Relaxed structures from a DFT study of an adlayer of CH3 on Si-terminated CoSi2(111)

They can include metastable forms and reference structures, such as a clean host or a free molecule. Learned potentials proposed many of the starting structures, and made any amorphous part.

A slab (C6Co36H18Si72), relaxed in rev-vdW-DF2 with the first 54 atoms held:
132
Lattice="11.3475 0 0 -5.6737 9.8272 0 0 0 27.5" pbc="T T F"
Si 0 2.184 6
Si 3.783 2.184 6
Si 7.565 2.184 6
Si -1.891 5.46 6
Si 1.891 5.46 6
Si 5.674 5.46 6
Si -3.782 8.735 6
Si 0 8.735 6
Si 3.783 8.735 6
Co 1.891 1.092 6.772
Co 5.674 1.092 6.772
Co 9.456 1.092 6.772
Co 0 4.368 6.772
Co 3.783 4.368 6.772
Co 7.565 4.368 6.772
Co -1.891 7.643 6.772
Co 1.891 7.643 6.772
Co 5.674 7.643 6.772
Si 0 0 7.544
Si 3.783 0 7.544
Si 7.565 0 7.544
Si -1.891 3.276 7.544
Si 1.891 3.276 7.544
Si 5.674 3.276 7.544
Si -3.783 6.552 7.544
Si 0 6.552 7.544
Si 3.783 6.552 7.544
Si 1.891 1.092 9.088
Si 5.674 1.092 9.088
Si 9.456 1.092 9.088
Si 0 4.368 9.088
Si 3.783 4.368 9.088
Si 7.565 4.368 9.088
Si -1.891 7.643 9.088
Si 1.891 7.643 9.088
Si 5.674 7.643 9.088
Co 0 0 9.861
Co 3.783 0 9.861
Co 7.565 0 9.861
Co -1.891 3.276 9.861
Co 1.891 3.276 9.861
Co 5.674 3.276 9.861
Co -3.783 6.552 9.861
Co 0 6.552 9.861
Co 3.783 6.552 9.861
Si 0 2.184 10.633
Si 3.783 2.184 10.633
Si 7.565 2.184 10.633
Si -1.891 5.46 10.633
Si 1.891 5.46 10.633
Si 5.674 5.46 10.633
Si -3.782 8.735 10.633
Si 0 8.735 10.633
Si 3.783 8.735 10.633
Si 9.441 3.249 12.148
Si 1.886 3.258 12.141
Si 5.672 3.261 12.137
Si -0.002 6.536 12.134
Si 3.786 6.539 12.139
Si 7.555 6.529 12.149
Si -1.897 9.808 12.133
Si 1.891 9.814 12.136
Si 5.654 9.8 12.138
Co -0.027 2.153 13.003
Co 3.761 2.158 13.011
Co 7.542 2.164 13.038
Co -1.9 5.433 13.001
Co 1.877 5.436 12.999
Co 5.662 5.434 13.027
Co -3.809 8.71 13.008
Co -0.023 8.711 12.998
Co 3.763 8.714 13.043
Si 1.883 1.072 13.52
Si 5.667 1.066 13.523
Si 0.005 4.35 13.538
Si 3.78 4.357 13.533
Si -1.898 7.636 13.527
Si 1.877 7.633 13.526
Si 9.444 1.073 13.566
Si 7.565 4.359 13.575
Si 5.663 7.628 13.568
Si 0.702 2.537 15.218
Si -1.174 5.857 15.223
Si 4.516 2.559 15.257
Si 8.248 2.568 15.29
Si 6.342 5.834 15.293
Si 2.574 5.873 15.263
Si 0.689 9.121 15.299
Si 4.477 9.125 15.337
Si -3.091 9.152 15.254
Co 2.623 1.507 15.619
Co 6.391 1.484 15.598
Co 4.465 4.749 15.64
Co -1.195 8.036 15.627
Co 2.596 8.044 15.603
Co 10.169 1.503 15.67
Co 0.71 4.74 15.674
Co 8.291 4.777 15.715
Co 6.398 8.039 15.67
Si 2.597 3.655 16.445
Si -1.188 3.656 16.467
Si -3.077 6.956 16.455
Si 0.722 0.402 16.624
Si 4.503 0.401 16.617
Si 8.262 0.391 16.637
Si 6.376 3.661 16.635
Si 4.475 6.949 16.632
Si 0.709 6.951 16.615
C 0.755 0.419 18.519
C 4.462 0.377 18.516
C 8.26 0.38 18.536
C 6.364 3.714 18.529
C 0.584 6.818 18.502
C 4.442 6.898 18.531
H -0.305 6.218 18.752
H 1.714 0.023 18.879
H 5.48 0.284 18.92
H 9.286 0.288 18.915
H 4.015 1.306 18.9
H 7.838 1.316 18.926
H 0.631 1.449 18.888
H 5.523 3.135 18.94
H 7.308 3.313 18.925
H 6.271 4.756 18.864
H 3.854 6.034 18.877
H 1.471 6.314 18.913
H 5.465 6.807 18.926
H 3.991 7.814 18.938
H -1.806 9.35 18.873
H 1.995 9.365 18.925
H 5.627 9.618 18.931
H 0.478 7.805 18.975

A slab (C6Co36H18Si72), relaxed in rev-vdW-DF2 with the first 54 atoms held:
132
Lattice="11.3475 0 0 -5.6737 9.8272 0 0 0 27.5" pbc="T T F"
Si 0 2.184 6
Si 3.783 2.184 6
Si 7.565 2.184 6
Si -1.891 5.46 6
Si 1.891 5.46 6
Si 5.674 5.46 6
Si -3.782 8.735 6
Si 0 8.735 6
Si 3.783 8.735 6
Co 1.891 1.092 6.772
Co 5.674 1.092 6.772
Co 9.456 1.092 6.772
Co 0 4.368 6.772
Co 3.783 4.368 6.772
Co 7.565 4.368 6.772
Co -1.891 7.643 6.772
Co 1.891 7.643 6.772
Co 5.674 7.643 6.772
Si 0 0 7.544
Si 3.783 0 7.544
Si 7.565 0 7.544
Si -1.891 3.276 7.544
Si 1.891 3.276 7.544
Si 5.674 3.276 7.544
Si -3.783 6.552 7.544
Si 0 6.552 7.544
Si 3.783 6.552 7.544
Si 1.891 1.092 9.088
Si 5.674 1.092 9.088
Si 9.456 1.092 9.088
Si 0 4.368 9.088
Si 3.783 4.368 9.088
Si 7.565 4.368 9.088
Si -1.891 7.643 9.088
Si 1.891 7.643 9.088
Si 5.674 7.643 9.088
Co 0 0 9.861
Co 3.783 0 9.861
Co 7.565 0 9.861
Co -1.891 3.276 9.861
Co 1.891 3.276 9.861
Co 5.674 3.276 9.861
Co -3.783 6.552 9.861
Co 0 6.552 9.861
Co 3.783 6.552 9.861
Si 0 2.184 10.633
Si 3.783 2.184 10.633
Si 7.565 2.184 10.633
Si -1.891 5.46 10.633
Si 1.891 5.46 10.633
Si 5.674 5.46 10.633
Si -3.782 8.735 10.633
Si 0 8.735 10.633
Si 3.783 8.735 10.633
Si 9.437 3.248 12.149
Si 1.882 3.254 12.134
Si 5.67 3.259 12.134
Si 0.001 6.536 12.142
Si 3.785 6.535 12.14
Si 7.547 6.524 12.148
Si -1.899 9.807 12.134
Si 1.892 9.816 12.14
Si 5.659 9.802 12.141
Co -0.03 2.156 13.008
Co 3.752 2.152 13.007
Co 7.538 2.167 13.04
Co -1.907 5.435 12.979
Co 1.874 5.432 13
Co 5.656 5.427 13.042
Co -3.805 8.701 13.01
Co -0.017 8.713 13
Co 3.767 8.712 13.032
Si 1.875 1.071 13.519
Si 5.655 1.079 13.525
Si 0 4.346 13.533
Si 3.773 4.341 13.524
Si -1.896 7.636 13.534
Si 1.889 7.629 13.535
Si 9.443 1.071 13.568
Si 7.566 4.357 13.583
Si 5.661 7.628 13.567
Si -1.213 5.835 15.182
Si 0.714 2.548 15.259
Si 4.482 2.571 15.301
Si 8.236 2.563 15.297
Si 2.6 5.814 15.262
Si 6.35 5.837 15.296
Si 0.681 9.143 15.264
Si 4.463 9.116 15.335
Si -3.092 9.15 15.261
Co 2.613 1.494 15.59
Co 6.373 1.485 15.603
Co 4.491 4.752 15.603
Co 2.573 8.013 15.639
Co 10.164 1.501 15.667
Co 0.69 4.759 15.666
Co 8.275 4.767 15.74
Co -1.189 8.019 15.668
Co 6.397 8.038 15.666
Si 0.691 6.931 16.444
Si -1.195 3.655 16.472
Si -3.092 6.945 16.474
Si 0.719 0.402 16.623
Si 4.485 0.401 16.621
Si 8.252 0.391 16.63
Si 2.604 3.659 16.62
Si 4.484 6.93 16.629
Si 6.359 3.656 16.653
C 4.45 0.26 18.513
C 8.227 0.335 18.528
C 0.677 0.384 18.522
C 2.476 3.697 18.512
C 6.402 3.659 18.55
C 4.469 6.919 18.528
H 1.691 3.004 18.847
H 2.199 4.707 18.845
H -1.949 9.314 18.808
H 9.246 0.221 18.92
H 1.691 0.252 18.925
H 0.258 1.325 18.908
H 7.804 1.264 18.936
H 7.419 3.411 18.889
H 6.15 4.658 18.932
H 3.833 6.105 18.902
H 5.491 6.774 18.911
H 4.078 7.867 18.92
H 1.947 9.312 18.876
H 5.732 9.378 18.881
H -0.235 9.781 18.886
H 4.168 1.211 18.988
H 5.699 2.928 18.974
H 3.426 3.411 18.988

A slab (C6Co36H18Si72), relaxed in rev-vdW-DF2 with the first 54 atoms held:
132
Lattice="11.3475 0 0 -5.6737 9.8272 0 0 0 27.5" pbc="T T F"
Si 0 2.184 6
Si 3.783 2.184 6
Si 7.565 2.184 6
Si -1.891 5.46 6
Si 1.891 5.46 6
Si 5.674 5.46 6
Si -3.782 8.735 6
Si 0 8.735 6
Si 3.783 8.735 6
Co 1.891 1.092 6.772
Co 5.674 1.092 6.772
Co 9.456 1.092 6.772
Co 0 4.368 6.772
Co 3.783 4.368 6.772
Co 7.565 4.368 6.772
Co -1.891 7.643 6.772
Co 1.891 7.643 6.772
Co 5.674 7.643 6.772
Si 0 0 7.544
Si 3.783 0 7.544
Si 7.565 0 7.544
Si -1.891 3.276 7.544
Si 1.891 3.276 7.544
Si 5.674 3.276 7.544
Si -3.783 6.552 7.544
Si 0 6.552 7.544
Si 3.783 6.552 7.544
Si 1.891 1.092 9.088
Si 5.674 1.092 9.088
Si 9.456 1.092 9.088
Si 0 4.368 9.088
Si 3.783 4.368 9.088
Si 7.565 4.368 9.088
Si -1.891 7.643 9.088
Si 1.891 7.643 9.088
Si 5.674 7.643 9.088
Co 0 0 9.861
Co 3.783 0 9.861
Co 7.565 0 9.861
Co -1.891 3.276 9.861
Co 1.891 3.276 9.861
Co 5.674 3.276 9.861
Co -3.783 6.552 9.861
Co 0 6.552 9.861
Co 3.783 6.552 9.861
Si 0 2.184 10.633
Si 3.783 2.184 10.633
Si 7.565 2.184 10.633
Si -1.891 5.46 10.633
Si 1.891 5.46 10.633
Si 5.674 5.46 10.633
Si -3.782 8.735 10.633
Si 0 8.735 10.633
Si 3.783 8.735 10.633
Si 1.895 3.263 12.135
Si 5.662 3.256 12.138
Si 9.442 3.251 12.147
Si 0.004 6.54 12.133
Si 3.776 6.53 12.141
Si 7.548 6.526 12.143
Si -1.892 9.812 12.132
Si 5.656 9.801 12.138
Si 1.885 9.81 12.15
Co -0.023 2.155 12.987
Co 3.764 2.156 13.03
Co 7.543 2.167 13.025
Co -1.909 5.437 12.986
Co 1.872 5.439 13.02
Co 5.651 5.427 13.032
Co -3.81 8.705 12.998
Co -0.019 8.713 13.015
Co 3.765 8.712 13.034
Si 1.88 1.075 13.508
Si 0 4.345 13.515
Si -1.9 7.635 13.514
Si 5.663 1.077 13.555
Si 9.454 1.08 13.565
Si 3.767 4.35 13.551
Si 7.56 4.364 13.563
Si 1.883 7.624 13.557
Si 5.665 7.622 13.554
Si 0.71 2.537 15.249
Si 8.232 2.592 15.25
Si -1.177 5.852 15.205
Si -3.088 9.152 15.243
Si 4.483 2.578 15.324
Si 2.578 5.839 15.322
Si 6.349 5.837 15.287
Si 0.667 9.108 15.274
Si 4.499 9.104 15.289
Co 2.613 1.488 15.583
Co 0.692 4.739 15.617
Co 4.488 4.762 15.627
Co -1.204 8.025 15.619
Co 6.386 1.48 15.663
Co 10.148 1.493 15.695
Co 8.29 4.779 15.709
Co 2.597 8.046 15.662
Co 6.408 8.039 15.655
Si 8.247 0.38 16.461
Si -1.184 3.667 16.454
Si -3.077 6.954 16.454
Si 0.728 0.399 16.62
Si 4.481 0.389 16.624
Si 2.598 3.658 16.625
Si 6.37 3.672 16.648
Si 0.695 6.934 16.615
Si 4.491 6.941 16.635
C 4.512 0.291 18.518
C 0.651 0.422 18.513
C 2.491 3.621 18.525
C 6.425 3.643 18.542
C 0.603 6.845 18.506
C 4.476 7.001 18.53
H 11.024 0.041 18.849
H 1.444 3.729 18.844
H -0.373 6.43 18.805
H -0.167 9.784 18.846
H 0.758 1.452 18.882
H 2.876 2.67 18.916
H 7.272 3.022 18.871
H 6.567 4.664 18.928
H 1.394 6.194 18.902
H 3.676 6.37 18.94
H 5.441 6.659 18.935
H 4.297 8.032 18.867
H -1.912 9.399 18.881
H -4.229 9.623 18.948
H 4.317 1.27 18.976
H 5.497 3.231 18.964
H 3.078 4.437 18.969
H 0.716 7.843 18.952

A slab (C9Co36H27Si72), relaxed in rev-vdW-DF2 with the first 54 atoms held:
144
Lattice="11.3475 0 0 -5.6737 9.8272 0 0 0 27.5" pbc="T T F"
Si 0 2.184 6
Si 3.783 2.184 6
Si 7.565 2.184 6
Si -1.891 5.46 6
Si 1.891 5.46 6
Si 5.674 5.46 6
Si -3.782 8.735 6
Si 0 8.735 6
Si 3.783 8.735 6
Co 1.891 1.092 6.772
Co 5.674 1.092 6.772
Co 9.456 1.092 6.772
Co 0 4.368 6.772
Co 3.783 4.368 6.772
Co 7.565 4.368 6.772
Co -1.891 7.643 6.772
Co 1.891 7.643 6.772
Co 5.674 7.643 6.772
Si 0 0 7.544
Si 3.783 0 7.544
Si 7.565 0 7.544
Si -1.891 3.276 7.544
Si 1.891 3.276 7.544
Si 5.674 3.276 7.544
Si -3.783 6.552 7.544
Si 0 6.552 7.544
Si 3.783 6.552 7.544
Si 1.891 1.092 9.088
Si 5.674 1.092 9.088
Si 9.456 1.092 9.088
Si 0 4.368 9.088
Si 3.783 4.368 9.088
Si 7.565 4.368 9.088
Si -1.891 7.643 9.088
Si 1.891 7.643 9.088
Si 5.674 7.643 9.088
Co 0 0 9.861
Co 3.783 0 9.861
Co 7.565 0 9.861
Co -1.891 3.276 9.861
Co 1.891 3.276 9.861
Co 5.674 3.276 9.861
Co -3.783 6.552 9.861
Co 0 6.552 9.861
Co 3.783 6.552 9.861
Si 0 2.184 10.633
Si 3.783 2.184 10.633
Si 7.565 2.184 10.633
Si -1.891 5.46 10.633
Si 1.891 5.46 10.633
Si 5.674 5.46 10.633
Si -3.782 8.735 10.633
Si 0 8.735 10.633
Si 3.783 8.735 10.633
Si -1.87 3.263 12.139
Si 1.913 3.263 12.139
Si 5.695 3.263 12.139
Si -3.761 6.539 12.139
Si 0.022 6.539 12.139
Si 3.804 6.539 12.139
Si -5.652 9.815 12.139
Si -1.87 9.815 12.139
Si 1.913 9.815 12.139
Co 0.024 2.17 13.018
Co 3.807 2.17 13.018
Co 7.589 2.17 13.018
Co -1.867 5.445 13.018
Co 1.916 5.445 13.018
Co 5.698 5.445 13.018
Co -3.758 8.721 13.018
Co 0.025 8.721 13.018
Co 3.807 8.721 13.018
Si 1.898 1.088 13.543
Si 5.68 1.088 13.543
Si 9.463 1.088 13.543
Si 0.006 4.364 13.543
Si 3.789 4.364 13.543
Si 7.571 4.364 13.543
Si -1.885 7.64 13.543
Si 1.898 7.64 13.543
Si 5.68 7.64 13.543
Si -0.738 2.609 15.307
Si 3.045 2.609 15.307
Si 6.827 2.609 15.307
Si -2.629 5.885 15.307
Si 1.154 5.885 15.307
Si 4.936 5.885 15.307
Si -4.52 9.161 15.307
Si -0.738 9.161 15.307
Si 3.045 9.161 15.307
Co 1.135 1.528 15.605
Co 4.917 1.528 15.605
Co 8.7 1.528 15.605
Co -0.756 4.804 15.605
Co 3.026 4.804 15.605
Co 6.809 4.804 15.605
Co -2.648 8.08 15.605
Co 1.135 8.08 15.605
Co 4.917 8.08 15.605
Si 3.015 0.443 16.639
Si 6.797 0.443 16.639
Si 10.579 0.443 16.639
Si 1.124 3.718 16.639
Si 4.906 3.718 16.639
Si 8.688 3.719 16.639
Si -0.768 6.994 16.639
Si 3.015 6.994 16.639
Si 6.797 6.994 16.639
C 3.053 0.427 18.54
C 6.835 0.428 18.54
C 10.618 0.427 18.54
C 1.162 3.703 18.54
C 4.944 3.703 18.54
C 8.727 3.703 18.54
C -0.73 6.978 18.54
C 3.052 6.978 18.54
C 6.835 6.978 18.54
H 0.303 0.332 18.904
H 4.085 0.334 18.904
H 7.868 0.334 18.903
H 2.629 1.36 18.939
H 6.413 1.361 18.939
H 10.196 1.361 18.939
H 0.577 2.861 18.935
H 4.36 2.86 18.935
H 8.144 2.859 18.935
H -1.588 3.61 18.904
H 2.195 3.607 18.903
H 5.977 3.609 18.903
H 0.741 4.636 18.94
H 4.522 4.635 18.94
H 8.303 4.635 18.94
H -1.315 6.136 18.935
H 2.469 6.135 18.935
H 6.251 6.135 18.934
H -3.48 6.885 18.904
H 0.303 6.884 18.904
H 4.085 6.885 18.904
H -1.152 7.911 18.94
H 2.629 7.911 18.94
H 6.412 7.911 18.94
H -3.205 9.411 18.935
H 0.577 9.412 18.935
H 4.359 9.412 18.935

A slab (C9Co36H27Si72), relaxed in rev-vdW-DF2 with the first 54 atoms held:
144
Lattice="11.3475 0 0 -5.6737 9.8272 0 0 0 27.5" pbc="T T F"
Si 0 2.184 6
Si 3.783 2.184 6
Si 7.565 2.184 6
Si -1.891 5.46 6
Si 1.891 5.46 6
Si 5.674 5.46 6
Si -3.782 8.735 6
Si 0 8.735 6
Si 3.783 8.735 6
Co 1.891 1.092 6.772
Co 5.674 1.092 6.772
Co 9.456 1.092 6.772
Co 0 4.368 6.772
Co 3.783 4.368 6.772
Co 7.565 4.368 6.772
Co -1.891 7.643 6.772
Co 1.891 7.643 6.772
Co 5.674 7.643 6.772
Si 0 0 7.544
Si 3.783 0 7.544
Si 7.565 0 7.544
Si -1.891 3.276 7.544
Si 1.891 3.276 7.544
Si 5.674 3.276 7.544
Si -3.783 6.552 7.544
Si 0 6.552 7.544
Si 3.783 6.552 7.544
Si 1.891 1.092 9.088
Si 5.674 1.092 9.088
Si 9.456 1.092 9.088
Si 0 4.368 9.088
Si 3.783 4.368 9.088
Si 7.565 4.368 9.088
Si -1.891 7.643 9.088
Si 1.891 7.643 9.088
Si 5.674 7.643 9.088
Co 0 0 9.861
Co 3.783 0 9.861
Co 7.565 0 9.861
Co -1.891 3.276 9.861
Co 1.891 3.276 9.861
Co 5.674 3.276 9.861
Co -3.783 6.552 9.861
Co 0 6.552 9.861
Co 3.783 6.552 9.861
Si 0 2.184 10.633
Si 3.783 2.184 10.633
Si 7.565 2.184 10.633
Si -1.891 5.46 10.633
Si 1.891 5.46 10.633
Si 5.674 5.46 10.633
Si -3.782 8.735 10.633
Si 0 8.735 10.633
Si 3.783 8.735 10.633
Si -1.87 3.263 12.14
Si 1.913 3.263 12.14
Si 5.695 3.263 12.14
Si -3.761 6.539 12.14
Si 0.022 6.539 12.14
Si 3.804 6.539 12.14
Si -5.652 9.814 12.14
Si -1.87 9.814 12.14
Si 1.913 9.814 12.14
Co 0.025 2.17 13.019
Co 3.808 2.169 13.019
Co 7.59 2.169 13.019
Co -1.867 5.445 13.019
Co 1.916 5.445 13.019
Co 5.698 5.445 13.019
Co -3.758 8.721 13.019
Co 0.025 8.721 13.019
Co 3.807 8.721 13.019
Si 1.898 1.088 13.544
Si 5.681 1.088 13.544
Si 9.463 1.088 13.544
Si 0.007 4.364 13.544
Si 3.789 4.364 13.544
Si 7.571 4.364 13.544
Si -1.885 7.639 13.544
Si 1.898 7.639 13.544
Si 5.68 7.639 13.544
Si -0.736 2.608 15.308
Si 3.046 2.608 15.308
Si 6.829 2.608 15.308
Si -2.628 5.884 15.308
Si 1.154 5.884 15.308
Si 4.937 5.883 15.308
Si -4.519 9.16 15.308
Si -0.737 9.159 15.308
Si 3.046 9.159 15.308
Co 1.136 1.528 15.607
Co 4.918 1.527 15.607
Co 8.701 1.527 15.606
Co -0.756 4.804 15.606
Co 3.026 4.803 15.606
Co 6.809 4.803 15.606
Co -2.647 8.079 15.607
Co 1.136 8.079 15.606
Co 4.918 8.078 15.607
Si 3.015 0.442 16.642
Si 6.798 0.441 16.641
Si 10.581 0.442 16.641
Si 1.124 3.718 16.642
Si 4.907 3.717 16.642
Si 8.689 3.717 16.641
Si -0.767 6.993 16.642
Si 3.016 6.993 16.642
Si 6.798 6.993 16.641
C 3.052 0.426 18.543
C 6.836 0.426 18.543
C 10.618 0.425 18.543
C 1.16 3.702 18.544
C 4.943 3.701 18.543
C 8.726 3.701 18.543
C -0.73 6.977 18.543
C 3.052 6.977 18.543
C 6.835 6.975 18.543
H 0.303 0.338 18.908
H 4.085 0.336 18.908
H 7.869 0.338 18.909
H 2.626 1.357 18.943
H 6.407 1.356 18.943
H 10.189 1.356 18.942
H 0.58 2.855 18.938
H 4.363 2.855 18.937
H 8.146 2.855 18.937
H -1.588 3.613 18.908
H 2.193 3.615 18.909
H 5.976 3.612 18.909
H 0.731 4.632 18.943
H 4.516 4.631 18.943
H 8.298 4.631 18.942
H -1.31 6.131 18.937
H 2.471 6.131 18.937
H 6.255 6.129 18.937
H -3.48 6.888 18.908
H 0.302 6.889 18.909
H 4.085 6.887 18.908
H -1.159 7.907 18.943
H 2.625 7.908 18.943
H 6.406 7.905 18.943
H -3.203 9.408 18.938
H 0.582 9.407 18.938
H 4.364 9.406 18.937

A slab (C10Co36H30Si72), relaxed in rev-vdW-DF2 with the first 54 atoms held:
148
Lattice="11.3475 0 0 -5.6737 9.8272 0 0 0 27.5" pbc="T T F"
Si 0 2.184 6
Si 3.783 2.184 6
Si 7.565 2.184 6
Si -1.891 5.46 6
Si 1.891 5.46 6
Si 5.674 5.46 6
Si -3.782 8.735 6
Si 0 8.735 6
Si 3.783 8.735 6
Co 1.891 1.092 6.772
Co 5.674 1.092 6.772
Co 9.456 1.092 6.772
Co 0 4.368 6.772
Co 3.783 4.368 6.772
Co 7.565 4.368 6.772
Co -1.891 7.643 6.772
Co 1.891 7.643 6.772
Co 5.674 7.643 6.772
Si 0 0 7.544
Si 3.783 0 7.544
Si 7.565 0 7.544
Si -1.891 3.276 7.544
Si 1.891 3.276 7.544
Si 5.674 3.276 7.544
Si -3.783 6.552 7.544
Si 0 6.552 7.544
Si 3.783 6.552 7.544
Si 1.891 1.092 9.088
Si 5.674 1.092 9.088
Si 9.456 1.092 9.088
Si 0 4.368 9.088
Si 3.783 4.368 9.088
Si 7.565 4.368 9.088
Si -1.891 7.643 9.088
Si 1.891 7.643 9.088
Si 5.674 7.643 9.088
Co 0 0 9.861
Co 3.783 0 9.861
Co 7.565 0 9.861
Co -1.891 3.276 9.861
Co 1.891 3.276 9.861
Co 5.674 3.276 9.861
Co -3.783 6.552 9.861
Co 0 6.552 9.861
Co 3.783 6.552 9.861
Si 0 2.184 10.633
Si 3.783 2.184 10.633
Si 7.565 2.184 10.633
Si -1.891 5.46 10.633
Si 1.891 5.46 10.633
Si 5.674 5.46 10.633
Si -3.782 8.735 10.633
Si 0 8.735 10.633
Si 3.783 8.735 10.633
Si 3.776 0.004 12.13
Si -1.852 3.253 12.137
Si 1.918 3.293 12.15
Si 5.71 3.259 12.136
Si -3.75 6.528 12.136
Si 3.791 6.546 12.139
Si 5.672 9.795 12.15
Si 0.05 6.538 12.163
Si 1.928 9.79 12.163
Co 0.004 8.733 12.908
Co 0.045 2.157 13.009
Co 3.819 2.176 13.007
Co 7.618 2.158 13.004
Co -1.842 5.426 13.004
Co 5.712 5.437 13.003
Co -3.758 8.707 13.007
Co 1.928 5.512 13.105
Co 3.755 8.677 13.105
Si 1.916 1.078 13.528
Si 5.695 1.071 13.5
Si 9.485 1.067 13.549
Si 0.036 4.355 13.549
Si 3.798 4.365 13.524
Si 7.59 4.353 13.536
Si -1.862 7.635 13.5
Si 5.684 7.631 13.524
Si 1.78 7.707 13.782
Si -0.685 2.579 15.297
Si 3.115 2.565 15.298
Si 6.876 2.581 15.258
Si 5.011 5.843 15.269
Si -2.579 5.857 15.258
Si -0.529 9.04 15.302
Si -4.446 9.123 15.297
Si 1.22 5.88 15.429
Si 3.083 9.106 15.429
Co 4.981 1.441 15.572
Co 1.195 1.494 15.606
Co 8.748 1.493 15.602
Co -0.701 4.779 15.602
Co 3.091 4.761 15.596
Co 6.871 4.768 15.625
Co 4.987 8.046 15.596
Co -2.54 8.068 15.572
Co 1.256 8.01 16.239
Si 3.103 0.392 16.607
Si 10.663 0.415 16.619
Si 1.19 3.661 16.619
Si 4.968 3.656 16.615
Si 8.751 3.682 16.627
Si 6.883 6.973 16.615
Si 6.853 0.534 16.71
Si -0.818 6.9 16.71
Si 3.253 6.858 16.734
C 1.282 7.995 18.283
C 3.136 0.368 18.506
C 10.671 0.395 18.517
C 6.88 1.026 18.543
C 4.882 3.562 18.52
C 8.879 3.61 18.531
C 1.218 3.664 18.517
H 4.696 6.028 18.543
C -1.228 6.627 18.543
C 3.751 6.572 18.541
C 6.92 7.094 18.52
H 6.877 2.116 18.577
H -2.172 6.082 18.578
H 1.28 6.979 18.685
H 0.4 8.502 18.683
H 2.16 8.508 18.685
H 4.857 2.52 18.848
H -3.529 7.621 18.85
H -0.723 1.415 18.919
H 3.138 1.387 18.914
H 8.895 2.571 18.872
H 2.091 3.117 18.897
H 0.32 3.181 18.923
H -1.55 4.098 18.869
H 3.97 4.053 18.871
H 1.263 4.693 18.902
H 6.048 7.654 18.869
H -3.414 9.673 18.909
H -1.635 9.68 18.866
H 4.134 9.659 18.902
H -5.436 9.753 18.902
H 5.741 4.054 18.999
H 8.027 4.114 19.013
H -0.466 6.02 19.048
H 6.906 6.104 18.999
H 6.01 0.661 19.105
H 7.786 0.671 19.05
H 3.01 5.976 19.089
H 3.898 7.514 19.086
H -1.348 7.561 19.108

A slab (C10Co36H30Si72), relaxed in rev-vdW-DF2 with the first 54 atoms held:
148
Lattice="11.3475 0 0 -5.6737 9.8272 0 0 0 27.5" pbc="T T F"
Si 0 2.184 6
Si 3.783 2.184 6
Si 7.565 2.184 6
Si -1.891 5.46 6
Si 1.891 5.46 6
Si 5.674 5.46 6
Si -3.782 8.735 6
Si 0 8.735 6
Si 3.783 8.735 6
Co 1.891 1.092 6.772
Co 5.674 1.092 6.772
Co 9.456 1.092 6.772
Co 0 4.368 6.772
Co 3.783 4.368 6.772
Co 7.565 4.368 6.772
Co -1.891 7.643 6.772
Co 1.891 7.643 6.772
Co 5.674 7.643 6.772
Si 0 0 7.544
Si 3.783 0 7.544
Si 7.565 0 7.544
Si -1.891 3.276 7.544
Si 1.891 3.276 7.544
Si 5.674 3.276 7.544
Si -3.783 6.552 7.544
Si 0 6.552 7.544
Si 3.783 6.552 7.544
Si 1.891 1.092 9.088
Si 5.674 1.092 9.088
Si 9.456 1.092 9.088
Si 0 4.368 9.088
Si 3.783 4.368 9.088
Si 7.565 4.368 9.088
Si -1.891 7.643 9.088
Si 1.891 7.643 9.088
Si 5.674 7.643 9.088
Co 0 0 9.861
Co 3.783 0 9.861
Co 7.565 0 9.861
Co -1.891 3.276 9.861
Co 1.891 3.276 9.861
Co 5.674 3.276 9.861
Co -3.783 6.552 9.861
Co 0 6.552 9.861
Co 3.783 6.552 9.861
Si 0 2.184 10.633
Si 3.783 2.184 10.633
Si 7.565 2.184 10.633
Si -1.891 5.46 10.633
Si 1.891 5.46 10.633
Si 5.674 5.46 10.633
Si -3.782 8.735 10.633
Si 0 8.735 10.633
Si 3.783 8.735 10.633
Si -1.866 3.261 12.131
Si 1.924 3.264 12.137
Si 5.696 3.277 12.139
Si -3.771 6.544 12.135
Si 0.035 6.541 12.135
Si -1.877 9.813 12.143
Si 1.901 9.817 12.135
Si 3.818 6.535 12.152
Si -5.649 9.8 12.15
Co 0.037 2.166 13.002
Co 3.817 2.177 13.02
Co 7.594 2.169 13.005
Co -1.86 5.445 13.002
Co 1.93 5.441 13.023
Co 0.033 8.715 13.021
Co 3.795 8.713 12.981
Co 5.707 5.464 13.058
Co -3.783 8.705 13.053
Si 1.913 1.083 13.53
Si 5.684 1.085 13.536
Si 9.465 1.078 13.515
Si 0.009 4.357 13.522
Si 7.581 4.356 13.52
Si -1.88 7.642 13.511
Si 3.797 4.367 13.569
Si 1.905 7.64 13.561
Si 5.643 7.659 13.647
Si -0.719 2.626 15.249
Si -2.588 5.872 15.248
Si 1.143 5.873 15.219
Si 3.065 2.624 15.308
Si 6.843 2.588 15.299
Si 4.959 5.855 15.318
Si -4.515 9.149 15.341
Si -0.685 9.139 15.316
Si 3.095 9.147 15.287
Co 1.152 1.527 15.566
Co 4.933 1.516 15.601
Co 8.725 1.522 15.571
Co -0.728 4.804 15.612
Co 6.845 4.778 15.584
Co -2.625 8.085 15.559
Co 3.018 4.832 15.661
Co 1.198 8.043 15.673
Co 4.978 8.05 15.864
Si 3.04 0.44 16.603
Si 6.848 0.434 16.627
Si 10.611 0.556 16.608
Si 1.133 3.696 16.628
Si 4.935 3.703 16.632
Si 8.714 3.707 16.621
Si 6.972 6.898 16.615
Si -0.773 6.991 16.635
Si 2.579 6.73 17.114
H 5.032 8.057 17.576
C 4.091 7.531 17.947
C 3.031 0.408 18.502
C 6.883 0.479 18.531
C 10.581 0.627 18.511
C 1.183 3.397 18.509
C 4.937 3.639 18.531
C 8.748 3.714 18.527
C 7.072 6.743 18.51
C -0.979 7.235 18.516
H 4.511 6.733 18.57
H 3.661 8.291 18.61
H 1.217 2.318 18.677
H -1.936 7.731 18.688
H -0.548 1.651 18.823
H -3.307 6.308 18.773
H 5.867 0.39 18.938
H 9.592 0.37 18.91
H 2.987 1.422 18.915
H 7.312 1.424 18.89
H 9.103 2.754 18.921
H 4.08 3.051 18.883
H 5.848 3.158 18.913
H 7.747 3.907 18.933
H -1.927 4.501 18.894
H 0.95 5.79 18.908
H 6.306 6.06 18.896
C 1.887 6.337 18.857
H -0.184 7.882 18.902
H 1.812 9.478 18.934
H -3.512 9.676 18.879
H -1.737 9.755 18.891
H 0.297 3.801 19.018
H 2.075 3.84 18.962
H 4.86 4.643 18.972
H -4.374 7.709 19.029
H 5.655 9.793 18.974
H -0.967 6.3 19.092
H 2.656 5.758 19.394
H 1.764 7.286 19.403
